Relaxed structures from a DFT study of Al(C2H5)3 adsorbed on Al-terminated RuAl(100) precovered with 1.9 tmm per nm²

They can include metastable forms and reference structures, such as a clean host or a free molecule. Learned potentials proposed many of the starting structures, and made any amorphous part.

A slab (Al49C14H27Ru36), relaxed in rev-vdW-DF2 with the first 48 atoms held:
126
Lattice="10.7907 0 0 -4.1503 9.9606 0 0 0 27.5" pbc="T T F"
Al 0 0 6
Al 4.15 0.83 6
Al 8.3 1.66 6
Al 1.66 2.49 6
Al 5.81 3.32 6
Al -0.83 4.15 6
Al 3.32 4.98 6
Al 7.471 5.81 6
Al 0.83 6.64 6
Al 4.98 7.471 6
Al -1.66 8.3 6
Al 2.49 9.131 6
Ru 2.075 0.415 7.496
Ru 6.225 1.245 7.496
Ru -0.415 2.075 7.496
Ru 3.735 2.905 7.496
Ru 7.886 3.735 7.496
Ru 1.245 4.565 7.496
Ru 5.395 5.395 7.496
Ru -1.245 6.225 7.496
Ru 2.905 7.056 7.496
Ru 7.055 7.886 7.496
Ru 0.415 8.716 7.496
Ru 4.565 9.546 7.496
Al 0 0 8.993
Al 4.15 0.83 8.993
Al 8.3 1.66 8.993
Al 1.66 2.49 8.993
Al 5.81 3.32 8.993
Al -0.83 4.15 8.993
Al 3.32 4.98 8.993
Al 7.471 5.81 8.993
Al 0.83 6.64 8.993
Al 4.98 7.471 8.993
Al -1.66 8.3 8.993
Al 2.49 9.131 8.993
Ru 2.075 0.415 10.489
Ru 6.225 1.245 10.489
Ru -0.415 2.075 10.489
Ru 3.735 2.905 10.489
Ru 7.886 3.735 10.489
Ru 1.245 4.565 10.489
Ru 5.395 5.395 10.489
Ru -1.245 6.225 10.489
Ru 2.905 7.056 10.489
Ru 7.055 7.886 10.489
Ru 0.415 8.716 10.489
Ru 4.565 9.546 10.489
Al 4.157 0.854 11.968
Al 8.287 1.665 11.976
Al 1.682 2.489 11.964
Al 5.782 3.333 12.022
Al -0.853 4.163 11.953
Al 3.361 4.992 11.994
Al 7.443 5.8 12.008
Al 0.841 6.609 11.957
Al 4.998 7.455 12.009
Al -1.68 8.32 11.975
Al 2.516 9.144 11.972
Al 6.625 9.914 11.986
Ru -0.403 2.039 13.425
Ru 0.44 8.685 13.412
Ru 2.033 0.44 13.515
Ru 7.855 3.72 13.528
Ru 1.239 4.535 13.472
Ru -1.222 6.286 13.502
Ru 2.872 7.086 13.516
Ru 6.278 1.229 13.557
Ru 3.695 2.907 13.558
Ru 7.108 7.875 13.554
Ru 4.532 9.589 13.562
Ru 5.425 5.374 13.83
Al 4.145 0.798 14.678
Al -0.841 4.148 14.665
Al 3.219 4.989 14.779
Al 4.951 7.562 14.758
Al 7.627 5.827 14.896
Al 0.825 6.576 14.919
Al 6.644 9.893 14.931
Al 8.428 1.705 14.993
Al 1.537 2.48 15.008
Al 5.8 3.166 14.95
Al -1.535 8.404 14.96
Al 2.389 9.125 15.011
Al 5.668 5.217 16.551
H -2.448 6.454 16.705
H 6.406 2.323 16.919
C 9.086 1.851 17.037
C 0.799 2.37 17.04
C 0.693 6.734 17.045
C -0.812 8.682 17.001
C 10.757 0.044 17.073
C -0.316 1.436 17.135
H 3.913 2.038 17.143
C 0.532 8.15 17.124
C 1.71 8.996 17.06
C 5.773 3.18 17.224
H -0.893 9.755 17.234
H 8.908 2.893 17.326
H 0.545 3.402 17.326
H -0.181 6.134 17.324
C 7.439 6.104 17.254
H 5.687 0.069 17.388
H 1.632 6.332 17.436
H 4.075 7.051 17.358
H 5.799 9.329 17.382
H -3.191 9.685 17.399
H 6.966 7.073 17.512
H 8.408 1.173 17.579
H 1.674 2.023 17.609
H 3.327 5.49 17.559
H -1.541 8.115 17.598
H 2.577 8.56 17.579
C 4.279 6.029 17.739
C 4.494 2.632 17.869
H 6.419 3.612 18.012
H 3.821 3.43 18.214
H 8.582 4.541 18.292
C 7.999 5.444 18.525
H 4.713 1.982 18.733
H -2.12 6.129 19.071
H 7.208 5.147 19.229
C 4.539 6.103 19.25
H 5.418 6.726 19.475
H 4.725 5.109 19.687
H 3.685 6.54 19.796

A slab (Al49C14H27Ru36), relaxed in rev-vdW-DF2 with the first 48 atoms held:
126
Lattice="10.7907 0 0 -4.1503 9.9606 0 0 0 27.5" pbc="T T F"
Al 0 0 6
Al 4.15 0.83 6
Al 8.3 1.66 6
Al 1.66 2.49 6
Al 5.81 3.32 6
Al -0.83 4.15 6
Al 3.32 4.98 6
Al 7.471 5.81 6
Al 0.83 6.64 6
Al 4.98 7.471 6
Al -1.66 8.3 6
Al 2.49 9.131 6
Ru 2.075 0.415 7.496
Ru 6.225 1.245 7.496
Ru -0.415 2.075 7.496
Ru 3.735 2.905 7.496
Ru 7.886 3.735 7.496
Ru 1.245 4.565 7.496
Ru 5.395 5.395 7.496
Ru -1.245 6.225 7.496
Ru 2.905 7.056 7.496
Ru 7.055 7.886 7.496
Ru 0.415 8.716 7.496
Ru 4.565 9.546 7.496
Al 0 0 8.993
Al 4.15 0.83 8.993
Al 8.3 1.66 8.993
Al 1.66 2.49 8.993
Al 5.81 3.32 8.993
Al -0.83 4.15 8.993
Al 3.32 4.98 8.993
Al 7.471 5.81 8.993
Al 0.83 6.64 8.993
Al 4.98 7.471 8.993
Al -1.66 8.3 8.993
Al 2.49 9.131 8.993
Ru 2.075 0.415 10.489
Ru 6.225 1.245 10.489
Ru -0.415 2.075 10.489
Ru 3.735 2.905 10.489
Ru 7.886 3.735 10.489
Ru 1.245 4.565 10.489
Ru 5.395 5.395 10.489
Ru -1.245 6.225 10.489
Ru 2.905 7.056 10.489
Ru 7.055 7.886 10.489
Ru 0.415 8.716 10.489
Ru 4.565 9.546 10.489
Al 1.638 2.504 11.949
Al 10.782 0.003 11.973
Al 4.175 0.828 11.962
Al 8.271 1.677 12.022
Al 5.853 3.335 11.997
Al -0.861 4.142 12.01
Al 3.333 4.952 11.957
Al 7.488 5.796 12.016
Al 0.806 6.659 11.976
Al 5.006 7.479 11.973
Al -1.676 8.25 11.989
Al 2.496 9.153 11.965
Ru 2.093 0.381 13.42
Ru 2.924 7.023 13.41
Ru -0.447 2.058 13.52
Ru 3.732 2.879 13.466
Ru 1.265 4.623 13.502
Ru 5.365 5.427 13.522
Ru 0.373 8.74 13.516
Ru 4.621 9.527 13.544
Ru 6.188 1.25 13.552
Ru -1.195 6.213 13.564
Ru 7.022 7.933 13.57
Ru 7.91 3.714 13.858
Al 1.651 2.485 14.655
Al 2.486 9.099 14.669
Al 5.703 3.327 14.792
Al 7.439 5.909 14.776
Al -0.677 4.155 14.898
Al 3.314 4.916 14.917
Al -1.653 8.242 14.938
Al 0.137 0.055 14.992
Al 4.039 0.831 14.998
Al 8.296 1.49 14.954
Al 0.945 6.734 14.964
Al 4.866 7.469 15.008
Al 8.148 3.511 16.577
H 0.124 4.525 16.757
H 8.944 0.573 16.913
C 0.815 0.25 17.032
C 3.318 0.766 17.03
C 3.212 5.073 17.043
C 1.638 6.971 17.008
C 4.143 7.368 17.041
H 6.504 0.139 17.096
C 2.998 6.484 17.12
C -1.662 8.404 17.071
C -1.945 9.796 17.129
C 8.276 1.415 17.176
H 0.64 1.298 17.307
H 3.071 1.802 17.305
C -0.858 4.378 17.266
H 1.521 8.033 17.265
H 3.932 8.401 17.347
H 2.37 4.438 17.352
H 4.174 4.713 17.418
H -1.21 5.418 17.392
H -2.462 7.736 17.401
H -0.665 8.091 17.395
H 4.196 0.419 17.594
H 6.909 6.25 17.573
H 0.921 6.361 17.577
H 5.015 6.977 17.578
H 6.783 9.543 17.594
H 5.835 3.878 17.734
C 6.991 0.845 17.791
H 6.241 1.619 18
H 8.876 1.89 17.975
C 6.879 4.102 18.016
C 6.998 5.568 18.438
H -0.012 2.806 18.562
C -0.485 3.796 18.644
H 7.187 0.301 18.73
H 7.069 3.458 18.894
H 7.974 5.777 18.904
H 0.228 4.451 19.175
H 6.223 5.87 19.163
H -1.367 3.687 19.294

A slab (Al49C14H27Ru36), relaxed in rev-vdW-DF2 with the first 48 atoms held:
126
Lattice="10.7907 0 0 -4.1503 9.9606 0 0 0 27.5" pbc="T T F"
Al 0 0 6
Al 4.15 0.83 6
Al 8.3 1.66 6
Al 1.66 2.49 6
Al 5.81 3.32 6
Al -0.83 4.15 6
Al 3.32 4.98 6
Al 7.471 5.81 6
Al 0.83 6.64 6
Al 4.98 7.471 6
Al -1.66 8.3 6
Al 2.49 9.131 6
Ru 2.075 0.415 7.496
Ru 6.225 1.245 7.496
Ru -0.415 2.075 7.496
Ru 3.735 2.905 7.496
Ru 7.886 3.735 7.496
Ru 1.245 4.565 7.496
Ru 5.395 5.395 7.496
Ru -1.245 6.225 7.496
Ru 2.905 7.056 7.496
Ru 7.055 7.886 7.496
Ru 0.415 8.716 7.496
Ru 4.565 9.546 7.496
Al 0 0 8.993
Al 4.15 0.83 8.993
Al 8.3 1.66 8.993
Al 1.66 2.49 8.993
Al 5.81 3.32 8.993
Al -0.83 4.15 8.993
Al 3.32 4.98 8.993
Al 7.471 5.81 8.993
Al 0.83 6.64 8.993
Al 4.98 7.471 8.993
Al -1.66 8.3 8.993
Al 2.49 9.131 8.993
Ru 2.075 0.415 10.489
Ru 6.225 1.245 10.489
Ru -0.415 2.075 10.489
Ru 3.735 2.905 10.489
Ru 7.886 3.735 10.489
Ru 1.245 4.565 10.489
Ru 5.395 5.395 10.489
Ru -1.245 6.225 10.489
Ru 2.905 7.056 10.489
Ru 7.055 7.886 10.489
Ru 0.415 8.716 10.489
Ru 4.565 9.546 10.489
Al -0.002 0.008 11.943
Al 2.467 9.137 11.948
Al 4.192 0.836 11.966
Al 8.303 1.7 12
Al 1.644 2.518 11.981
Al 5.829 3.338 11.998
Al -0.852 4.189 12.034
Al 3.326 4.934 11.977
Al 7.501 5.777 12.017
Al 0.799 6.625 11.997
Al 4.995 7.464 11.958
Al -1.679 8.261 11.981
Ru 2.12 0.413 13.414
Ru 2.912 7.011 13.411
Ru 6.252 1.265 13.507
Ru -0.417 2.104 13.507
Ru 3.693 2.854 13.529
Ru 5.364 5.423 13.527
Ru 7.022 7.884 13.508
Ru 0.353 8.717 13.517
Ru 4.562 9.524 13.463
Ru 1.288 4.572 13.575
Ru -1.203 6.287 13.633
Ru 7.923 3.721 13.865
Al 0.021 0.014 14.657
Al 2.466 9.104 14.651
Al 5.71 3.323 14.771
Al 7.438 5.908 14.803
Al 4.219 0.821 14.941
Al 8.343 1.494 14.935
Al -0.674 4.2 14.911
Al 1.647 2.362 14.971
Al 3.327 4.908 14.956
Al 0.951 6.723 14.992
Al 4.865 7.483 14.973
Al -1.736 8.401 15.007
Al 8.199 3.514 16.58
H 0.181 4.494 16.805
H 9.142 0.625 16.862
C 1.668 1.613 17.007
C 1.666 7.025 17.018
C 4.181 7.414 17.01
C -1.964 9.079 17.046
C 2.596 0.506 17.125
C 3.992 0.794 17.063
C 3.237 5.129 17.078
C 3.028 6.541 17.124
H 6.705 0.155 17.208
C 8.459 1.44 17.177
H 1.544 8.092 17.248
H 0.63 1.358 17.262
C -0.824 4.425 17.28
H -1.148 5.481 17.323
H 3.99 8.45 17.311
H -3.01 8.89 17.325
H 4.648 0.005 17.44
H 4.291 1.797 17.391
H 2.391 4.513 17.403
H 4.198 4.772 17.46
H 7.064 6.303 17.461
H 5.06 7.016 17.53
H 2.003 2.491 17.578
H 0.953 6.428 17.604
H -1.285 8.4 17.585
H 5.878 3.956 17.68
C 7.256 0.822 17.89
H 9.097 1.949 17.923
C 6.92 4.159 17.983
H 6.533 1.577 18.225
C 7.08 5.64 18.35
H -0.068 2.936 18.725
C -0.539 3.929 18.713
H 7.55 0.226 18.77
H 7.068 3.548 18.891
H 8.042 5.83 18.851
H 6.287 5.999 19.028
H 0.15 4.614 19.237
H -1.456 3.869 19.319

A slab (Al49C14H27Ru36), relaxed in rev-vdW-DF2 with the first 48 atoms held:
126
Lattice="10.7907 0 0 -4.1503 9.9606 0 0 0 27.5" pbc="T T F"
Al 0 0 6
Al 4.15 0.83 6
Al 8.3 1.66 6
Al 1.66 2.49 6
Al 5.81 3.32 6
Al -0.83 4.15 6
Al 3.32 4.98 6
Al 7.471 5.81 6
Al 0.83 6.64 6
Al 4.98 7.471 6
Al -1.66 8.3 6
Al 2.49 9.131 6
Ru 2.075 0.415 7.496
Ru 6.225 1.245 7.496
Ru -0.415 2.075 7.496
Ru 3.735 2.905 7.496
Ru 7.886 3.735 7.496
Ru 1.245 4.565 7.496
Ru 5.395 5.395 7.496
Ru -1.245 6.225 7.496
Ru 2.905 7.056 7.496
Ru 7.055 7.886 7.496
Ru 0.415 8.716 7.496
Ru 4.565 9.546 7.496
Al 0 0 8.993
Al 4.15 0.83 8.993
Al 8.3 1.66 8.993
Al 1.66 2.49 8.993
Al 5.81 3.32 8.993
Al -0.83 4.15 8.993
Al 3.32 4.98 8.993
Al 7.471 5.81 8.993
Al 0.83 6.64 8.993
Al 4.98 7.471 8.993
Al -1.66 8.3 8.993
Al 2.49 9.131 8.993
Ru 2.075 0.415 10.489
Ru 6.225 1.245 10.489
Ru -0.415 2.075 10.489
Ru 3.735 2.905 10.489
Ru 7.886 3.735 10.489
Ru 1.245 4.565 10.489
Ru 5.395 5.395 10.489
Ru -1.245 6.225 10.489
Ru 2.905 7.056 10.489
Ru 7.055 7.886 10.489
Ru 0.415 8.716 10.489
Ru 4.565 9.546 10.489
Al 0.025 0.01 11.993
Al 4.121 0.788 12.008
Al 8.308 1.666 11.956
Al 1.673 2.459 11.986
Al 5.8 3.307 11.958
Al -0.852 4.149 11.973
Al 3.325 4.991 11.957
Al 7.489 5.84 11.972
Al 0.832 6.667 11.994
Al 4.989 7.447 11.976
Al -1.645 8.327 12.018
Al 2.457 9.132 11.985
Ru 1.221 4.554 13.433
Ru 4.567 9.512 13.435
Ru 6.212 1.226 13.51
Ru -0.375 2.083 13.532
Ru 3.72 2.887 13.517
Ru 7.873 3.746 13.485
Ru 5.409 5.389 13.489
Ru 2.904 7.101 13.535
Ru -1.198 6.229 13.552
Ru 7.034 7.93 13.556
Ru 2.014 0.445 13.656
Ru 0.467 8.672 13.654
Al 8.314 1.653 14.68
Al 3.311 4.993 14.685
Al 7.482 5.832 14.748
Al 4.143 0.817 14.821
Al 5.807 3.315 14.771
Al -1.665 8.295 14.829
Al -0.871 4.124 14.889
Al 4.976 7.41 14.938
Al 10.643 0.021 15.043
Al 1.651 2.606 15.028
Al 0.914 6.512 15.03
Al 2.6 9.176 15.033
C -0.756 4.181 17.05
C 1.529 3.264 17.082
C 1.129 5.777 17.059
C 4.929 7.548 17.057
C 3.263 9.371 17.067
C 5.76 9.874 17.072
C 0.652 4.412 17.153
H -1.437 5.037 17.163
C 4.646 8.944 17.156
H -1.153 3.198 17.319
H 2.186 5.895 17.337
H 7.236 0.454 17.364
H 9.658 0.938 17.383
H 7.04 3.302 17.388
H 2.559 3.451 17.415
H 4.132 6.869 17.385
H 5.923 7.234 17.391
H 1.112 2.367 17.564
H 0.509 6.488 17.621
H 2.574 8.694 17.594
H 6.649 9.516 17.613
H -1.199 7.664 17.656
H 7.553 6.289 18.038
C 6.671 3.266 18.432
H 5.997 2.393 18.503
H 6.05 4.167 18.574
C -1.734 7.745 18.622
H -2.339 8.667 18.567
C -2.574 6.491 18.903
H 8.398 2.268 19.313
C 7.835 3.213 19.435
Al -1.708 4.765 19.408
H -0.964 7.914 19.392
H 7.511 6.706 19.732
H 0.749 2.775 19.957
H 0.722 5.332 20.052
H 7.421 3.153 20.461
C -0.075 4.73 20.523
C 0.456 3.327 20.864
H -0.306 2.718 21.375
H 1.34 3.357 21.522
H -0.316 5.27 21.46

A slab (Al48C8H12Ru36), relaxed in rev-vdW-DF2 with the first 48 atoms held:
104
Lattice="10.7907 0 0 -4.1503 9.9606 0 0 0 27.5" pbc="T T F"
Al 0 0 6
Al 4.15 0.83 6
Al 8.3 1.66 6
Al 1.66 2.49 6
Al 5.81 3.32 6
Al -0.83 4.15 6
Al 3.32 4.98 6
Al 7.471 5.81 6
Al 0.83 6.64 6
Al 4.98 7.471 6
Al -1.66 8.3 6
Al 2.49 9.131 6
Ru 2.075 0.415 7.496
Ru 6.225 1.245 7.496
Ru -0.415 2.075 7.496
Ru 3.735 2.905 7.496
Ru 7.886 3.735 7.496
Ru 1.245 4.565 7.496
Ru 5.395 5.395 7.496
Ru -1.245 6.225 7.496
Ru 2.905 7.056 7.496
Ru 7.055 7.886 7.496
Ru 0.415 8.716 7.496
Ru 4.565 9.546 7.496
Al 0 0 8.993
Al 4.15 0.83 8.993
Al 8.3 1.66 8.993
Al 1.66 2.49 8.993
Al 5.81 3.32 8.993
Al -0.83 4.15 8.993
Al 3.32 4.98 8.993
Al 7.471 5.81 8.993
Al 0.83 6.64 8.993
Al 4.98 7.471 8.993
Al -1.66 8.3 8.993
Al 2.49 9.131 8.993
Ru 2.075 0.415 10.489
Ru 6.225 1.245 10.489
Ru -0.415 2.075 10.489
Ru 3.735 2.905 10.489
Ru 7.886 3.735 10.489
Ru 1.245 4.565 10.489
Ru 5.395 5.395 10.489
Ru -1.245 6.225 10.489
Ru 2.905 7.056 10.489
Ru 7.055 7.886 10.489
Ru 0.415 8.716 10.489
Ru 4.565 9.546 10.489
Al 4.155 0.847 11.98
Al 8.291 1.647 11.984
Al 1.676 2.478 11.976
Al 5.787 3.301 11.979
Al -0.838 4.165 11.956
Al 3.326 4.988 11.97
Al 7.475 5.818 11.972
Al 0.84 6.615 11.975
Al 4.991 7.494 11.994
Al -1.677 8.32 11.986
Al 2.511 9.146 11.99
Al 6.624 9.919 12.002
Ru -0.411 2.042 13.442
Ru 0.43 8.689 13.442
Ru 7.87 3.718 13.499
Ru 1.254 4.535 13.491
Ru 5.401 5.396 13.508
Ru -1.23 6.278 13.526
Ru 2.884 7.088 13.537
Ru 2.038 0.426 13.556
Ru 6.277 1.237 13.578
Ru 3.686 2.907 13.56
Ru 7.104 7.886 13.576
Ru 4.527 9.579 13.606
Al 4.15 0.813 14.714
Al -0.832 4.153 14.678
Al 5.794 3.307 14.79
Al 3.307 5.002 14.773
Al 7.499 5.796 14.788
Al 4.98 7.481 14.772
Al 0.843 6.562 14.926
Al 8.415 1.717 15.033
Al 1.535 2.48 15.023
Al -1.534 8.367 15.014
Al 2.384 9.122 15.035
Al 6.632 9.906 14.963
C 10.719 0.085 17.094
C 9.112 1.956 17.059
C 0.839 2.382 17.062
C 0.808 6.671 17.056
C -0.815 8.533 17.054
C 1.692 8.98 17.075
C -0.306 1.488 17.162
C 0.561 8.074 17.152
H 8.97 3.013 17.325
H 5.621 0.049 17.391
H 0.629 3.418 17.364
H -0.013 6.013 17.365
H 1.793 6.323 17.388
H 5.738 9.396 17.393
H -0.953 9.583 17.353
H -3.245 9.689 17.435
H 8.408 1.32 17.619
H 1.72 1.997 17.598
H -1.514 7.881 17.601
H 2.582 8.595 17.596
